Relaxed surfaces of BaIn2Sn2Sb2 (R-3m)

Miller indices refer to the conventional cell with roughly a = 4.6 Å, c = 40.6 Å. A slab's termination, or an adsorbate's site, needn't be the most stable one. Unless it was free, the lattice is the bulk crystal's, which may come from another functional.

A (01-15) slab (4 Ba, 8 In, 8 Sb and 8 Sn atoms), relaxed in r2SCAN:
28
Lattice="4.6412 0 0 2.3206 14.998 0 0 0 28.3235" pbc="T T F"
Sn 2.321 13.22 8.217
Sb 2.321 7.526 8.56
Ba 4.641 4.843 8.69
In 4.641 9.217 8.694
Sb 2.321 2.357 8.905
Sn 4.641 11.975 9.274
In 4.641 0.771 9.555
In 2.321 7.263 11.49
Sb 4.641 5.642 12.128
Sn 4.641 11.266 12.063
Ba 2.321 2.989 12.324
Sb 4.641 0.371 12.528
Sn 2.321 9.795 12.751
In 4.641 13.816 13.285
In 4.641 5.408 15.039
Sn 2.321 9.429 15.573
Sb 2.321 3.855 15.795
Ba 4.641 1.237 15.999
Sb 4.641 13.582 16.196
Sn 4.641 7.958 16.26
In 2.321 11.961 16.834
In 2.321 3.455 18.768
Sn 4.641 7.249 19.049
Sb 4.641 1.869 19.418
In 4.641 10.008 19.629
Ba 4.641 14.381 19.633
Sb 2.321 11.698 19.763
Sn 2.321 6.004 20.107

A (01-12) slab (4 Ba, 8 In, 8 Sb and 8 Sn atoms), relaxed in r2SCAN with the first 11 atoms held:
28
Lattice="4.6412 0 0 0 13.6837 0 0 0 31.0145" pbc="T T F"
Sn 0 11.127 12.421
Sb 2.321 6.968 12.957
Ba 0 4.481 13.826
Sb 2.321 1.993 14.696
Sn 0 11.518 15.231
In 0 0.597 15.783
In 2.321 7.577 15.811
Sn 2.321 10.34 16.363
Sb 0 6.181 16.898
Ba 2.321 3.693 17.768
Sb 0 1.206 18.637
Sn 2.321 12.52 8.198
In 2.321 9.757 8.845
Sb 0 8.042 8.95
In 0 0.185 9.077
Ba 2.321 5.492 9.847
Sb 0 2.707 10.514
Sn 2.321 12.328 11.245
In 2.321 1.458 11.9
In 0 8.354 11.891
Sn 2.321 10.611 19.144
In 2.321 13.394 19.588
In 0 6.67 20.065
Sn 0 9.637 20.465
Sb 2.321 5.164 20.957
Ba 0 2.587 21.793
Sb 2.321 13.546 22.457
Sn 0 11.661 22.876

A (01-18) slab (4 Ba, 8 In, 8 Sb and 8 Sn atoms), relaxed in r2SCAN with the first 12 atoms held:
28
Lattice="4.6412 0 0 0 17.174 0 0 0 27.3934" pbc="T T F"
Ba 0 3.57 11.41
In 0 16.395 11.366
In 0 7.919 11.454
Sb 2.321 6.179 11.779
Sn 2.321 11.685 12.748
Sn 0 10.12 13.212
Sb 0 15.626 14.181
In 2.321 13.887 14.506
Ba 2.321 1.061 14.55
In 2.321 5.41 14.594
Sb 0 3.671 14.92
Sn 0 9.177 15.888
Sb 0 3.617 7.673
Ba 2.321 6.333 8.318
In 2.321 2.326 8.604
Sb 0 8.856 8.672
In 2.321 10.554 9.113
Sn 0 14.499 9.204
Sn 2.321 13.14 10.249
Sb 2.321 1.01 11.074
Sn 2.321 7.628 16.381
In 0 11.632 17.109
Sb 2.321 13.197 17.441
Ba 0 15.725 17.727
In 0 2.523 17.764
Sb 2.321 0.921 18.071
Sn 0 5.201 18.461
Sn 2.321 6.725 19.091

A (0001) slab (2 Ba, 4 In, 4 Sb and 4 Sn atoms), relaxed in r2SCAN with the first 6 atoms held:
14
Lattice="4.6412 0 0 0 8.0388 0 0 0 26.4012" pbc="T T F"
In 2.321 1.34 11.651
In 0 5.359 11.651
Sb 0 2.68 12.807
Sb 2.321 6.699 12.807
Ba 0 0 15.076
Ba 2.321 4.019 15.076
Sn 2.321 3.929 7.426
Sn 0 7.757 8.591
Sn 2.321 1.352 8.786
Sn 0 4.947 8.808
Sb 0 5.441 17.341
Sb 2.321 1.176 17.546
In 0 2.75 17.869
In 2.321 6.457 19.156

A (01-18) slab (8 Ba, 16 In, 16 Sb and 16 Sn atoms), relaxed in r2SCAN with the first 24 atoms held:
56
Lattice="4.6412 0 0 0 34.348 0 0 0 28.8265" pbc="T T F"
Sb 0 5.592 12.474
Sb 0 22.766 12.474
In 2.321 3.853 12.799
Ba 2.321 8.201 12.843
In 2.321 21.027 12.799
Ba 2.321 25.375 12.843
In 2.321 12.55 12.887
In 2.321 29.724 12.887
Sb 0 10.811 13.212
Sb 0 27.985 13.212
Sn 0 16.317 14.181
Sn 0 33.491 14.181
Sn 2.321 14.751 14.646
Sn 2.321 31.925 14.646
Sb 2.321 3.084 15.614
Sb 2.321 20.258 15.614
In 0 1.344 15.939
In 0 18.518 15.939
Ba 0 5.693 15.984
In 0 10.041 16.028
Ba 0 22.867 15.984
In 0 27.215 16.028
Sb 2.321 8.302 16.353
Sb 2.321 25.476 16.353
Sn 2.321 20.426 8.494
Sb 2.321 8.145 9.068
In 0 24.474 9.158
Sb 2.321 26.05 9.294
Sn 0 21.747 9.564
Ba 0 10.819 9.698
Ba 0 28.41 9.75
In 0 6.891 10.024
Sb 2.321 13.316 9.984
Sb 2.321 30.876 10.18
In 0 14.964 10.331
In 0 32.494 10.619
Sn 2.321 1.986 10.658
Sn 2.321 18.923 10.908
Sn 0 17.461 11.579
Sn 0 0.686 11.736
Sn 2.321 13.208 17.091
Sn 2.321 30.781 17.248
Sn 0 29.319 17.918
Sn 0 11.908 18.169
In 2.321 15.748 18.208
In 2.321 33.278 18.495
Sb 0 17.366 18.646
Sb 0 0.578 18.842
In 2.321 7.003 18.803
Ba 2.321 3.075 19.129
Ba 2.321 19.833 19.077
Sn 2.321 26.495 19.263
Sb 0 22.192 19.532
In 2.321 23.768 19.669
Sb 0 5.749 19.759
Sn 0 27.816 20.332
